Relaxed surfaces of ORb7Au2Cs (I4mm)

Miller indices refer to the conventional cell with roughly a = 5.5 Å, c = 41.4 Å. A slab's termination, or an adsorbate's site, needn't be the most stable one. Unless it was free, the lattice is the bulk crystal's, which may come from another functional.

A (001) slab (2 Au, 1 Cs, 1 O and 7 Rb atoms, net moment 0.2 μB), relaxed in r2SCAN with the first 6 atoms held:
11
Lattice="5.4617 0 0 0 5.4617 0 0 0 35.2448" pbc="T T F"
Rb 0 0 15.282
Rb 2.731 2.731 18.508
Au 0 0 18.686
Rb 2.731 0 21.168
Rb 0 2.731 21.168
O 2.731 2.731 21.16
Cs 0 0 8.342
Rb 2.731 2.731 12.014
Au 0 0 23.636
Rb 2.731 2.731 23.82
Rb 0 0 27.058

A (001) slab (2 Au, 1 Cs, 1 O and 7 Rb atoms, net moment 0.6 μB), relaxed in r2SCAN with the first 7 atoms held:
11
Lattice="5.4617 0 0 0 5.4617 0 0 0 35.2308" pbc="T T F"
Rb 0 0 14.71
Au 2.731 2.731 14.888
O 0 0 17.363
Rb 2.731 0 17.37
Rb 0 2.731 17.37
Au 2.731 2.731 19.838
Rb 0 0 20.024
Rb 0 0 8.19
Rb 2.731 2.731 11.484
Rb 2.731 2.731 23.257
Cs 0 0 27.041
